Relaxed structures from a DFT study of these cases:
- an O vacancy with added H and F near the interface of amorphous SiO2 on amorphous InGaZnO4
- an O vacancy near the interface of amorphous SiO2 on amorphous InGaZnO4

They can include metastable forms and reference structures, such as a clean host or a free molecule. Learned potentials proposed many of the starting structures, and made any amorphous part.

A periodic cell (FGa20HIn20O149Si35Zn20), relaxed in r2SCAN:
246
Lattice="11 0 0 0 11 0 0 0 26.3236" pbc="T T T"
O 4.801 10.336 0.021
Si 9.334 10.12 0.12
O 7.645 9.995 0.201
O 6.777 1.925 0.386
O 9.787 0.585 0.475
O 4.702 3.76 0.537
O 1.531 7.551 0.513
Zn 8.877 2.194 0.605
Ga 6.309 0.2 0.736
Zn 0.448 5.854 0.659
O 2.218 2.587 0.778
O 2.168 10.525 0.82
In 5.376 5.819 0.858
O 9.53 6.073 1.025
O 6.598 7.507 1.121
O 10.001 9.058 1.181
In 8.578 7.622 1.883
Ga 0.906 8.737 1.934
Zn 2.987 3.942 2.042
In 1.926 1.053 2.219
O 9.053 3.261 2.198
O 1.055 4.776 2.239
O 6.056 10.812 2.492
O 4.311 5.426 2.652
Zn 4.623 9.401 2.712
O 2.72 8.485 2.834
Ga 10.689 3.639 2.893
O 10.976 7.5 3.111
O 0.746 10.276 3.136
O 6.006 2.858 3.162
O 0.462 2.044 3.345
O 3.524 10.953 3.36
Zn 7.865 2.505 3.481
O 3.15 2.567 3.475
Zn 3.663 7.01 3.738
O 8.148 8.56 3.68
Ga 5.558 4.53 3.773
O 7.016 5.643 3.927
Zn 7.407 10.308 3.865
In 5.048 1.229 4.027
Zn 0.783 5.93 3.962
O 8.561 0.841 4.232
Ga 2.251 9.863 4.163
O 5.136 8.234 4.263
O 10.354 4.537 4.534
In 10.645 0.622 4.659
In 9.947 8.188 4.797
O 2.436 6.142 4.934
Zn 6.827 7.411 4.889
Ga 2.559 2.215 5.195
O 6.174 10.898 5.288
O 1.749 0.566 5.412
O 4.772 4.58 5.444
In 8.386 4.942 5.404
O 7.288 3.144 5.579
O 2.633 9.014 5.713
O 10.547 9.855 5.772
O 4.262 1.894 5.938
O 8.594 6.964 5.864
Zn 5.042 9.32 5.973
O 0.196 6.997 6.096
O 10.112 1.86 6.32
O 1.87 3.566 6.294
Ga 3.167 4.985 6.283
In 7.929 1.232 6.363
Zn 10.867 3.656 6.353
Ga 1.896 7.527 6.52
Ga 5.633 3.494 6.732
O 6.217 7.935 6.944
O 9.447 4.773 7.303
In 1.994 10.482 7.269
O 3.017 6.386 7.445
Ga 10.006 6.622 7.506
O 8.149 10.505 7.508
O 6.141 1.819 7.615
O 4.242 10.133 7.569
Ga 4.513 0.952 7.68
O 6.598 4.897 7.657
Zn 10.026 9.837 7.653
O 4.013 3.907 7.907
Ga 7.519 8.814 7.901
O 2.748 1.26 8.221
O 1.566 8.608 8.188
O 9.223 8.119 8.286
Zn 10.367 1.658 8.354
Ga 2.399 3.041 8.446
Zn 5.657 6.58 8.351
O 8.496 2.212 8.456
O 0.317 10.99 8.479
Ga 7.954 4.012 8.617
O 0.559 3.251 8.749
O 0.361 6.15 8.78
Ga 6.838 1.433 9.397
In 2.285 6.946 9.402
O 4.358 7.589 9.477
O 6.841 9.032 9.616
O 5.039 0.679 9.678
Ga 10.765 4.673 9.66
In 4.764 9.572 9.738
Zn 4.844 4.087 9.85
O 6.622 3.261 9.935
O 8.933 4.895 9.933
Zn 0.912 9.615 9.99
O 3.131 3.025 10.247
O 6.257 6.031 10.436
O 3.448 5.545 10.593
O 2.838 10.072 10.703
O 7.661 0.651 10.846
In 3.115 1.088 10.912
In 8.341 9.587 10.934
O 10.293 10.279 10.858
O 1.384 7.961 11.113
Ga 7.908 5.809 11.236
O 0.503 4.953 11.336
Ga 4.767 6.688 11.321
O 9.735 2.49 11.403
Zn 2.334 4.245 11.525
O 8.938 7.271 11.683
Ga 10.533 0.863 11.806
In 7.711 2.606 11.819
O 1.238 1.559 11.893
O 4.771 8.465 12.007
O 5.7 2.475 12.387
In 0.14 6.877 12.385
Zn 10.49 3.837 12.6
O 7.617 4.598 12.599
In 2.693 8.874 12.698
O 7.558 9.463 12.869
O 3.571 1.054 12.998
O 4.567 5.659 13.079
O 9.89 0.034 13.409
O 2.193 6.797 13.449
Si 5.048 1.496 13.542
O 2.434 4.107 13.452
Ga 5.75 9.141 13.518
Zn 8.495 7.861 13.568
O 5.877 0.099 13.708
O 10.236 5.49 13.685
O 10.386 8.369 13.711
O 1.35 10.138 13.665
Zn 7.867 0.179 13.824
In 1.853 1.983 13.903
In 5.95 4.165 13.909
Si 3.126 5.54 13.917
O 8.163 2.104 14.025
O 10.808 2.662 14.096
Si 10.833 9.873 14.116
O 6.629 7.667 14.378
O 4.058 9.046 14.454
O 4.954 2.511 14.777
Si 9.438 2.547 14.961
Si 9.775 5.457 15.236
O 3.508 5.445 15.5
O 8.646 6.63 15.456
O 9.124 4.019 15.575
O 6.38 5.221 15.562
Si 6.987 6.675 15.63
O 10.447 10.038 15.704
O 1.883 1.797 15.88
Si 3.983 9.48 16.027
O 9.659 1.527 16.189
O 0.049 5.742 16.178
O 2.623 10.275 16.334
O 5.356 10.307 16.251
O 7.893 10.643 16.254
Si 9.476 10.977 16.582
Si 2.305 0.74 16.98
O 6.598 7.38 17.032
Si 3.648 4.98 17.058
O 4.094 8.27 17.077
Si 6.522 10.986 17.105
O 6.254 1.58 17.169
O 4.431 3.596 17.292
O 2.124 4.859 17.605
O 3.686 1.117 17.727
Si 0.665 5.553 17.651
Si 4.878 2.165 17.811
Si 5.218 7.431 17.891
O 4.499 5.994 18.004
O 1.188 0.644 18.145
O 9.733 10.79 18.155
O 0.803 7.044 18.287
O 10.667 4.642 18.545
O 6.588 10.431 18.623
Si 10.827 0.659 18.993
O 10.189 2.128 19.211
O 5.695 8.078 19.311
F 5.205 2.138 19.378
H 5.95 4.226 19.655
O 2.783 8.14 19.748
Si 10.495 3.604 19.771
Si 1.355 7.378 19.762
Si 5.928 9.609 19.85
O 3.343 3.894 20.273
O 4.437 10.096 20.281
O 0.069 10.986 20.428
O 1.555 5.974 20.514
O 0.845 3.493 20.65
O 0.329 8.348 20.559
O 9.282 4.131 20.732
Si 4.896 4.227 20.655
Si 3.405 9.048 20.946
Si 2.034 4.516 20.997
O 4.752 5.807 21.013
O 6.79 9.783 21.203
Si 0.615 9.765 21.314
O 2.201 9.886 21.613
O 5.257 3.341 21.973
O 4.098 8.086 22.075
Si 8.975 4.019 22.313
Si 4.945 6.722 22.293
O 6.521 7.024 22.427
O 7.763 3.007 22.601
O 2.249 4.698 22.591
O 6.13 0.93 22.708
O 10.889 9.816 22.736
Si 6.808 10.447 22.71
Si 6.253 2.523 22.938
O 8.937 8.092 22.85
O 10.332 3.555 23.049
O 8.586 5.461 23.023
O 8.393 10.675 23.032
Si 7.894 6.935 23.233
Si 9.468 9.533 23.405
O 4.463 5.825 23.587
O 6.158 9.491 23.825
Si 2.992 5.173 23.93
O 5.857 2.897 24.475
Si 10.652 3.504 24.638
O 2.279 6.451 24.666
O 7.609 6.984 24.839
O 0.811 2.413 24.887
O 2.996 3.83 24.857
O 9.705 9.5 24.994
O 2.826 9.172 25.074
O 3.075 1.026 25.155
O 10.953 4.992 25.249
O 9.198 3.21 25.334
Si 2.324 2.466 25.483
In 8.74 5.315 25.636
In 6.177 8.521 25.613
Si 2.716 7.649 25.683
Si 3.194 10.553 25.895
Si 6.006 3.238 26.052
O 4.265 7.329 26.167
O 6.914 4.592 26.279

A periodic cell (FGa20HIn20O149Si35Zn20, charge +2), relaxed in r2SCAN:
246
Lattice="11 0 0 0 11 0 0 0 26.3236" pbc="T T T"
O 6.939 4.551 0.087
Si 9.34 10.066 0.102
O 4.794 10.302 0.061
O 7.648 9.978 0.196
O 9.822 0.545 0.339
O 6.785 1.898 0.477
O 1.573 7.497 0.517
Zn 8.915 2.14 0.572
O 4.685 3.756 0.61
Zn 0.48 5.807 0.596
O 2.199 2.536 0.748
Ga 6.312 0.162 0.755
O 2.144 10.455 0.822
In 5.437 5.817 0.955
O 9.577 6.056 0.992
O 6.689 7.478 1.153
O 10.027 9.068 1.208
In 8.671 7.587 1.931
Ga 0.931 8.741 1.91
Zn 3.031 3.908 1.995
In 1.921 1.025 2.204
O 9.116 3.216 2.157
O 1.097 4.761 2.212
O 6.061 10.81 2.517
O 4.324 5.431 2.7
Zn 4.614 9.413 2.694
O 2.708 8.482 2.843
Ga 10.736 3.627 2.87
O 10.963 7.497 3.099
O 0.744 10.281 3.149
O 6.046 2.875 3.201
O 0.515 2.051 3.383
Zn 7.893 2.468 3.399
O 3.518 10.962 3.35
O 3.195 2.572 3.465
Zn 3.68 7.022 3.743
O 8.179 8.572 3.701
Ga 5.576 4.539 3.809
O 7.039 5.658 3.908
Zn 0.815 5.934 3.909
Zn 7.413 10.311 3.876
In 5.04 1.25 4.02
O 8.569 0.853 4.237
O 5.147 8.258 4.236
Ga 2.252 9.868 4.16
O 10.377 4.543 4.502
In 10.652 0.629 4.674
In 9.98 8.198 4.812
Zn 6.847 7.434 4.85
O 2.431 6.175 4.953
Ga 2.552 2.242 5.169
In 8.425 4.942 5.346
O 6.177 10.947 5.296
O 1.763 0.592 5.431
O 4.794 4.634 5.478
O 7.279 3.191 5.659
O 2.688 9.047 5.713
O 10.592 9.861 5.788
O 8.62 6.957 5.871
Zn 5.03 9.377 5.934
O 4.258 1.937 5.956
O 0.229 7.015 6.117
O 10.086 1.876 6.327
O 1.854 3.593 6.261
Zn 10.865 3.664 6.327
Ga 3.155 4.984 6.274
In 7.897 1.243 6.367
Ga 1.943 7.547 6.491
Ga 5.636 3.512 6.748
O 6.202 7.974 6.864
O 9.422 4.766 7.291
In 2.014 10.512 7.264
O 3.194 6.46 7.408
Ga 10 6.622 7.487
O 8.143 10.495 7.489
O 4.257 10.181 7.577
Ga 4.516 1 7.678
O 6.136 1.857 7.678
Zn 10.017 9.845 7.651
O 6.476 4.899 7.805
O 3.962 3.951 7.916
Ga 7.51 8.791 7.876
Zn 5.301 6.627 8.003
O 1.603 8.616 8.165
O 2.771 1.283 8.316
Zn 10.365 1.673 8.326
O 9.216 8.114 8.294
O 0.33 0.004 8.458
O 8.485 2.219 8.515
Ga 2.409 3.074 8.514
Ga 7.954 4.036 8.607
O 0.397 6.127 8.736
O 0.568 3.241 8.769
In 2.267 6.975 9.384
Ga 6.856 1.46 9.47
O 4.371 7.645 9.46
O 6.831 9.053 9.589
O 5.071 0.708 9.748
Ga 10.788 4.674 9.659
In 4.772 9.629 9.72
Zn 4.921 4.248 9.797
O 8.951 4.947 9.894
Zn 0.909 9.647 9.941
O 6.631 3.258 10.065
O 3.184 3.107 10.3
O 3.425 5.644 10.604
O 6.206 5.945 10.619
O 2.827 10.115 10.706
In 3.119 1.138 10.842
O 10.241 10.282 10.759
In 8.334 9.535 10.893
O 7.656 0.69 10.993
O 1.363 8.022 11.081
Ga 7.945 5.874 11.167
Ga 4.747 6.832 11.242
O 0.554 4.975 11.32
O 9.749 2.559 11.383
Zn 2.423 4.304 11.611
O 8.947 7.337 11.649
Ga 10.46 0.881 11.651
O 1.207 1.464 11.824
In 7.731 2.685 11.879
O 4.765 8.581 11.994
In 0.151 6.895 12.334
Zn 10.645 3.812 12.606
O 7.773 4.694 12.593
In 2.679 8.972 12.643
O 5.716 2.691 12.84
O 7.535 9.445 12.842
O 3.578 1.138 12.97
O 4.522 5.959 13.112
O 9.91 0.051 13.312
O 2.494 4.305 13.52
O 2.135 7.007 13.475
Ga 5.746 9.179 13.515
Zn 7.887 0.224 13.566
In 5.997 4.589 13.637
Zn 8.513 7.885 13.557
O 5.893 0.145 13.716
Si 4.991 1.486 13.682
O 10.307 5.49 13.652
O 10.409 8.398 13.653
O 1.347 10.233 13.745
In 1.662 1.497 13.884
Si 3.076 5.76 13.931
O 8.193 2.079 14.004
O 10.838 2.622 14.102
Si 10.79 9.899 14.085
O 6.626 7.72 14.439
O 4.061 9.198 14.465
Si 9.454 2.518 14.951
O 4.66 2.122 15.137
Si 9.805 5.425 15.179
O 8.669 6.606 15.384
O 9.125 4.006 15.518
O 6.355 5.232 15.494
O 3.453 5.774 15.548
Si 7.03 6.667 15.614
O 10.361 10.037 15.648
O 1.765 1.663 15.868
Si 4.022 9.534 16.055
O 9.647 1.522 16.206
O 0.053 5.685 16.16
O 5.361 10.379 16.383
O 2.677 10.263 16.532
O 7.89 10.64 16.46
Si 9.479 10.973 16.621
Si 4.8 2.255 16.75
Si 3.551 5.077 16.981
O 4.207 8.202 16.964
Si 2.321 0.775 17.06
O 6.281 1.708 17.141
O 4.485 3.8 17.074
O 6.703 7.258 17.089
Si 6.53 0.102 17.223
O 3.735 1.39 17.588
O 2.106 4.895 17.644
Si 0.575 5.49 17.66
Si 5.337 7.54 17.87
O 4.478 6.074 18.14
O 9.917 10.708 18.14
O 1.326 0.741 18.324
O 0.631 6.967 18.32
O 10.598 4.517 18.5
O 6.523 10.63 18.767
Si 10.901 0.607 19.064
H 4.599 5.731 19.072
O 10.13 2.016 19.254
O 5.75 8.17 19.284
F 5.568 3.219 19.588
O 2.662 8.152 19.594
Si 1.268 7.326 19.75
Si 10.357 3.522 19.758
Si 5.892 9.698 19.918
O 4.356 10.052 20.294
O 3.164 3.72 20.454
O 1.639 5.931 20.469
O 0.129 10.897 20.482
O 0.263 8.243 20.616
O 0.673 3.489 20.678
O 9.129 4.04 20.695
O 5.013 5.438 20.749
Si 4.726 3.812 20.773
Si 3.349 8.922 20.858
Si 1.861 4.46 21.081
O 6.734 9.794 21.27
Si 0.597 9.649 21.378
O 4.098 7.779 21.749
O 2.191 9.665 21.689
O 5.087 3.079 22.133
Si 4.98 6.466 22.051
Si 8.887 3.924 22.296
O 6.511 6.86 22.291
O 7.646 2.942 22.586
O 1.993 4.67 22.669
O 8.872 8 22.829
O 10.853 9.72 22.784
Si 6.78 10.347 22.817
O 6.093 0.813 22.937
O 10.248 3.439 23.008
O 8.557 5.371 23
Si 6.21 2.406 23.092
O 8.363 10.571 23.125
Si 7.837 6.828 23.192
O 4.386 5.6 23.296
Si 9.433 9.406 23.442
O 6.114 9.297 23.823
Si 2.948 5.073 23.901
O 5.87 2.891 24.593
Si 10.624 3.459 24.59
O 2.386 6.374 24.695
O 0.795 2.376 24.84
O 3.027 3.726 24.809
O 7.513 6.857 24.789
O 9.665 9.309 25.026
O 3.046 0.947 25.146
O 2.868 9.101 25.083
O 10.947 4.952 25.181
O 9.175 3.189 25.315
Si 2.3 2.392 25.454
In 8.728 5.278 25.646
Si 2.775 7.588 25.711
In 6.208 8.451 25.659
Si 3.19 10.49 25.906
Si 6.011 3.218 26.174
O 4.326 7.276 26.196

A periodic cell (FGa20HIn20O149Si35Zn20, charge +2), relaxed in r2SCAN:
246
Lattice="11 0 0 0 11 0 0 0 26.3236" pbc="T T T"
O 4.285 7.403 0.008
Si 9.421 9.883 0.03
O 9.928 0.372 0.092
O 7.73 9.833 0.128
O 7.006 1.846 0.545
Zn 9.157 1.998 0.512
O 4.834 3.598 0.575
Zn 0.49 5.883 0.567
O 1.521 7.657 0.604
Ga 6.467 0.112 0.701
O 2.263 2.704 0.792
In 5.396 5.687 0.878
O 9.593 6.047 0.973
O 6.724 7.288 1.088
O 3.057 10.732 1.063
O 9.997 8.995 1.269
In 8.629 7.483 1.996
O 9.172 3.155 2.051
Ga 0.79 8.653 2.099
Zn 2.88 4.032 2.166
O 1.027 4.852 2.241
In 2.079 1.116 2.258
O 5.962 10.727 2.4
O 4.281 5.415 2.657
Zn 4.385 9.509 2.67
Ga 10.715 3.646 2.862
O 2.576 8.499 2.952
O 0.761 10.361 3.039
Zn 7.858 2.426 3.188
O 6.019 2.863 3.182
O 10.807 7.456 3.201
O 0.529 2.073 3.343
O 3.179 2.615 3.528
O 3.498 10.987 3.644
O 8.068 8.536 3.695
Ga 5.525 4.523 3.802
Zn 3.628 7.033 3.766
Zn 7.32 10.286 3.806
O 6.989 5.639 3.887
O 8.508 0.841 4.109
In 5.056 1.274 4.09
Zn 0.69 5.928 4.056
O 5.069 8.281 4.239
Ga 2.127 9.919 4.263
O 10.292 4.497 4.508
In 10.579 0.669 4.61
O 2.383 6.144 4.936
Zn 6.732 7.401 4.876
In 9.805 8.192 4.895
Ga 2.517 2.212 5.223
O 6.18 10.93 5.284
In 8.333 4.896 5.374
O 1.64 0.604 5.476
O 4.734 4.621 5.464
O 7.175 3.168 5.661
O 10.559 9.872 5.703
O 2.569 9.029 5.773
O 8.489 6.911 5.889
O 4.217 1.922 5.988
Zn 4.966 9.348 5.952
O 0.124 6.979 6.107
In 7.832 1.237 6.313
O 9.989 1.861 6.293
O 1.81 3.574 6.304
Ga 3.11 5.001 6.289
Zn 10.806 3.635 6.364
Ga 1.817 7.539 6.544
Ga 5.573 3.513 6.765
O 6.156 7.974 6.929
O 9.376 4.748 7.29
In 1.964 10.499 7.314
O 8.148 10.504 7.421
O 2.965 6.409 7.45
Ga 9.935 6.589 7.526
Zn 10.01 9.842 7.6
O 4.21 10.17 7.579
Ga 4.463 0.987 7.721
O 6.092 1.832 7.674
O 6.493 4.9 7.76
O 3.936 3.929 7.91
Ga 7.478 8.845 7.872
O 9.18 8.131 8.248
O 1.484 8.62 8.209
O 2.7 1.276 8.289
Zn 10.274 1.651 8.338
Zn 5.587 6.624 8.309
O 0.258 0.008 8.468
O 8.426 2.227 8.527
Ga 2.326 3.063 8.451
Ga 7.906 4.026 8.626
O 0.485 3.239 8.745
O 0.317 6.137 8.775
In 2.224 6.963 9.401
Ga 6.78 1.477 9.451
O 4.308 7.639 9.458
O 6.812 9.12 9.588
O 4.982 0.719 9.739
Ga 10.736 4.664 9.674
In 4.727 9.619 9.746
Zn 4.779 4.148 9.804
O 8.903 4.953 9.894
Zn 0.839 9.638 9.987
O 6.535 3.283 10.05
O 3.069 3.081 10.254
O 6.243 6.12 10.442
O 3.421 5.592 10.596
O 2.778 10.109 10.708
O 10.228 10.344 10.841
In 3.036 1.129 10.87
In 8.298 9.628 10.927
O 7.557 0.707 10.952
Ga 7.923 5.931 11.15
O 1.346 8.001 11.105
Ga 4.727 6.788 11.247
O 0.475 4.987 11.345
O 9.675 2.551 11.406
Zn 2.312 4.289 11.557
O 8.934 7.38 11.652
Ga 10.472 0.923 11.783
O 1.185 1.593 11.884
In 7.654 2.66 11.872
O 4.76 8.549 11.967
In 0.121 6.927 12.383
O 7.707 4.71 12.529
Zn 10.421 3.903 12.6
In 2.661 8.94 12.666
O 5.699 2.717 12.842
O 7.535 9.503 12.882
O 3.556 1.19 12.965
O 4.512 5.824 13.068
O 9.884 0.09 13.408
O 2.459 4.162 13.485
O 2.139 6.877 13.454
Ga 5.751 9.165 13.485
Zn 8.511 7.919 13.568
O 5.867 0.163 13.723
Si 4.974 1.503 13.671
In 6.04 4.563 13.746
O 10.199 5.56 13.683
O 10.387 8.434 13.714
O 1.349 10.218 13.67
Zn 7.875 0.228 13.779
In 1.754 1.96 13.895
Si 3.077 5.631 13.925
O 8.144 2.139 14.031
O 10.769 2.741 14.099
Si 10.831 9.938 14.124
O 6.638 7.665 14.366
O 4.079 9.135 14.4
Si 9.407 2.593 14.972
O 4.631 2.174 15.112
Si 9.772 5.486 15.24
O 3.488 5.577 15.502
O 8.668 6.677 15.502
O 9.066 4.071 15.559
O 6.386 5.261 15.571
Si 7.021 6.723 15.653
O 10.455 10.105 15.71
O 1.677 1.699 15.871
Si 3.998 9.491 15.988
O 9.617 1.582 16.204
O 0.074 5.683 16.158
O 2.64 10.259 16.323
O 5.37 10.296 16.324
O 7.913 10.645 16.346
Si 9.492 0.03 16.613
Si 4.781 2.211 16.739
O 4.075 8.191 16.923
Si 2.291 0.717 16.958
Si 3.644 5.072 17.045
Si 6.534 0.045 17.141
O 6.271 1.645 17.074
O 6.615 7.407 17.053
O 4.494 3.716 17.168
O 3.72 1.271 17.486
O 2.142 4.902 17.632
Si 0.663 5.57 17.646
Si 5.192 7.47 17.831
O 4.521 6.022 18.046
O 0.752 7.09 18.207
O 9.822 10.861 18.174
O 1.352 0.539 18.256
O 10.678 4.723 18.608
O 6.574 10.586 18.693
Si 10.947 0.669 19.024
O 10.46 2.187 19.18
O 5.574 8.2 19.224
H 6.141 4.822 19.419
O 2.636 8.421 19.517
Si 1.302 7.506 19.651
F 4.872 2.173 19.768
Si 10.606 3.648 19.813
Si 5.835 9.693 19.803
O 6.184 4.384 20.273
O 4.375 10.232 20.291
O 0.066 0.037 20.495
O 1.715 6.187 20.468
O 0.226 8.384 20.486
O 3.541 4.24 20.583
Si 4.938 3.453 20.687
O 0.964 3.715 20.699
O 9.296 3.944 20.741
Si 3.295 9.145 20.802
Si 2.111 4.768 21.099
O 6.706 9.656 21.177
Si 0.511 9.745 21.329
O 4.056 7.988 21.686
O 2.108 9.806 21.676
O 6.55 6.849 22.148
O 5.195 2.93 22.195
Si 8.927 3.711 22.292
O 7.794 2.571 22.55
O 2.212 4.995 22.698
Si 5.133 7.405 22.703
O 10.662 9.737 22.691
Si 6.613 10.066 22.732
O 9.073 7.641 22.772
O 6.063 0.552 22.989
O 10.334 3.402 23.019
O 8.371 5.088 23.024
Si 6.306 2.175 23.087
Si 7.855 6.624 23.088
O 8.071 9.98 23.393
O 5.689 8.828 23.527
Si 9.428 9.079 23.454
O 4.492 6.183 23.578
Si 3.051 5.428 23.988
O 6.062 2.643 24.608
Si 10.764 3.534 24.578
O 7.484 6.843 24.673
O 1.036 2.574 24.815
O 2.32 6.65 24.776
O 3.17 4.066 24.901
O 9.784 9.002 25.024
O 10.978 5.075 25.11
O 3.255 1.19 25.172
O 2.884 9.332 25.216
O 9.37 3.182 25.36
Si 2.509 2.647 25.504
In 8.778 5.264 25.616
In 6.239 8.373 25.697
Si 2.749 7.81 25.837
O 5.181 10.389 25.875
Si 3.537 10.714 25.859
Si 6.181 3.107 26.157
O 7.003 4.513 26.3

A periodic cell (FGa20HIn20O149Si35Zn20), relaxed in r2SCAN:
246
Lattice="11 0 0 0 11 0 0 0 26.3236" pbc="T T T"
O 4.806 10.326 0.015
Si 9.337 10.109 0.126
O 7.648 9.985 0.2
O 6.778 1.913 0.379
O 9.788 0.574 0.483
O 4.702 3.749 0.525
O 1.536 7.537 0.507
Zn 8.878 2.183 0.611
Ga 6.311 0.189 0.736
Zn 0.451 5.842 0.665
O 2.223 2.58 0.776
O 2.173 10.518 0.815
In 5.376 5.806 0.859
O 9.533 6.06 1.031
O 6.601 7.492 1.121
O 10.002 9.043 1.183
In 8.58 7.608 1.889
Ga 0.908 8.722 1.936
Zn 2.978 3.935 2.051
In 1.925 1.042 2.217
O 9.047 3.255 2.199
O 1.052 4.764 2.244
O 6.057 10.801 2.491
O 4.309 5.413 2.649
Zn 4.625 9.392 2.718
O 2.718 8.474 2.832
Ga 10.684 3.629 2.896
O 10.974 7.487 3.111
O 0.747 10.265 3.133
O 6.003 2.848 3.157
O 0.454 2.031 3.337
O 3.523 10.944 3.357
Zn 7.862 2.497 3.486
O 3.144 2.556 3.475
Zn 3.662 7 3.739
O 8.147 8.553 3.68
Ga 5.558 4.52 3.773
O 7.015 5.635 3.925
Zn 7.405 10.3 3.869
In 5.046 1.221 4.028
Zn 0.777 5.919 3.973
O 8.56 0.832 4.234
Ga 2.249 9.855 4.163
O 5.135 8.222 4.263
O 10.35 4.526 4.536
In 10.644 0.614 4.66
In 9.946 8.181 4.797
O 2.436 6.131 4.933
Zn 6.826 7.402 4.892
Ga 2.559 2.207 5.199
O 6.168 10.887 5.286
O 1.748 0.558 5.409
O 4.77 4.571 5.442
In 8.382 4.934 5.407
O 7.286 3.134 5.574
O 2.637 9.005 5.711
O 10.556 9.845 5.77
O 4.261 1.887 5.937
O 8.592 6.957 5.861
Zn 5.036 9.31 5.976
O 0.196 6.987 6.093
O 10.113 1.851 6.321
O 1.868 3.56 6.293
Ga 3.167 4.979 6.285
In 7.93 1.227 6.367
Zn 10.865 3.647 6.36
Ga 1.895 7.521 6.521
Ga 5.63 3.488 6.733
O 6.216 7.928 6.944
O 9.445 4.766 7.302
In 1.993 10.475 7.268
O 3.017 6.381 7.445
Ga 10.007 6.614 7.506
O 8.153 10.493 7.497
O 6.139 1.812 7.614
O 4.238 10.127 7.571
Ga 4.511 0.945 7.682
O 6.599 4.893 7.65
Zn 10.028 9.826 7.652
O 4.011 3.901 7.905
Ga 7.518 8.808 7.902
O 2.744 1.256 8.215
O 1.561 8.601 8.182
O 9.223 8.11 8.284
Zn 10.364 1.649 8.359
Ga 2.395 3.035 8.445
Zn 5.655 6.576 8.354
O 8.494 2.208 8.454
O 0.316 10.983 8.479
Ga 7.952 4.008 8.617
O 0.554 3.246 8.745
O 0.362 6.142 8.776
Ga 6.832 1.433 9.399
In 2.282 6.944 9.402
O 4.354 7.589 9.477
O 6.84 9.034 9.616
O 5.034 0.678 9.677
Ga 10.763 4.667 9.66
In 4.763 9.57 9.744
O 6.619 3.262 9.931
Zn 4.839 4.082 9.852
O 8.931 4.894 9.931
Zn 0.908 9.615 9.992
O 3.125 3.022 10.244
O 6.255 6.034 10.433
O 3.448 5.541 10.59
O 2.833 10.072 10.705
O 7.658 0.651 10.844
In 3.11 1.087 10.916
In 8.338 9.59 10.939
O 10.289 10.282 10.859
O 1.378 7.962 11.108
Ga 7.905 5.808 11.234
O 0.502 4.952 11.334
Ga 4.763 6.688 11.321
O 9.733 2.49 11.402
Zn 2.332 4.243 11.526
O 8.933 7.27 11.682
Ga 10.53 0.864 11.811
In 7.709 2.602 11.823
O 1.235 1.562 11.898
O 4.767 8.467 12.005
O 5.693 2.468 12.368
In 0.134 6.879 12.38
Zn 10.494 3.835 12.6
O 7.61 4.596 12.596
In 2.687 8.878 12.703
O 7.557 9.462 12.873
O 3.567 1.051 12.999
O 4.561 5.663 13.076
O 9.883 0.035 13.411
O 2.187 6.802 13.438
Si 5.048 1.495 13.531
O 2.431 4.11 13.451
Ga 5.746 9.143 13.518
Zn 8.49 7.859 13.569
O 5.875 0.098 13.699
O 10.233 5.489 13.68
O 10.382 8.369 13.709
O 1.341 10.139 13.672
Zn 7.862 0.177 13.84
In 1.854 1.983 13.911
In 5.944 4.165 13.906
Si 3.119 5.546 13.914
O 8.163 2.104 14.027
O 10.807 2.663 14.098
Si 10.823 9.873 14.12
O 6.619 7.671 14.381
O 4.056 9.053 14.456
O 4.962 2.513 14.763
Si 9.437 2.549 14.963
Si 9.769 5.46 15.23
O 8.638 6.632 15.443
O 3.492 5.468 15.496
O 9.122 4.022 15.573
O 6.372 5.224 15.557
Si 6.98 6.675 15.628
O 10.42 10.035 15.705
O 1.88 1.792 15.886
Si 3.983 9.488 16.03
O 9.662 1.532 16.193
O 0.038 5.755 16.174
O 2.616 10.27 16.34
O 5.346 10.332 16.254
O 7.873 10.674 16.26
Si 9.46 10.984 16.586
Si 2.306 0.737 16.988
Si 3.635 4.98 17.049
O 6.602 7.373 17.036
Si 6.501 0.015 17.12
O 4.106 8.274 17.076
O 6.232 1.601 17.229
O 4.381 3.581 17.25
O 2.111 4.877 17.606
Si 0.651 5.563 17.646
O 3.674 1.108 17.753
Si 4.849 2.191 17.893
Si 5.219 7.421 17.889
O 4.489 5.99 18.001
O 1.175 0.635 18.143
O 9.718 10.79 18.159
O 0.781 7.052 18.291
O 10.658 4.643 18.538
O 6.584 10.424 18.628
Si 10.819 0.652 18.994
O 10.186 2.123 19.218
H 5.085 2.198 19.333
O 5.69 8.065 19.315
F 6.076 4.146 19.654
O 2.78 8.151 19.735
Si 10.498 3.602 19.761
Si 1.356 7.382 19.757
Si 5.935 9.594 19.85
O 3.371 3.898 20.255
O 4.449 10.092 20.295
O 0.067 10.977 20.429
O 1.583 5.976 20.501
O 0.865 3.49 20.622
O 0.334 8.339 20.575
O 9.302 4.134 20.737
Si 4.895 4.22 20.696
Si 3.408 9.044 20.941
Si 2.045 4.515 20.977
O 4.814 5.791 21.012
O 6.802 9.762 21.203
Si 0.621 9.762 21.317
O 2.208 9.884 21.614
O 5.251 3.288 21.961
O 4.095 8.062 22.059
Si 8.984 4.014 22.311
Si 4.964 6.719 22.296
O 6.534 7.029 22.442
O 7.764 3.007 22.59
O 2.274 4.685 22.569
O 6.144 0.911 22.704
O 10.902 9.818 22.744
Si 6.818 10.424 22.709
Si 6.268 2.5 22.941
O 8.957 8.082 22.856
O 8.593 5.453 23.025
O 8.401 10.661 23.036
O 10.337 3.542 23.052
Si 7.912 6.929 23.241
Si 9.482 9.525 23.411
O 4.472 5.808 23.574
O 6.161 9.476 23.825
Si 2.996 5.162 23.921
O 5.861 2.887 24.468
Si 10.655 3.49 24.642
O 2.285 6.444 24.649
O 2.994 3.82 24.845
O 7.626 6.978 24.846
O 0.815 2.399 24.888
O 9.716 9.494 24.999
O 2.83 9.162 25.071
O 3.081 1.018 25.152
O 9.2 3.195 25.335
O 10.957 4.977 25.253
Si 2.328 2.456 25.482
In 8.746 5.301 25.644
In 6.183 8.51 25.616
Si 2.719 7.638 25.677
Si 3.199 10.544 25.892
Si 6.009 3.228 26.048
O 4.268 7.314 26.157
O 6.915 4.582 26.272
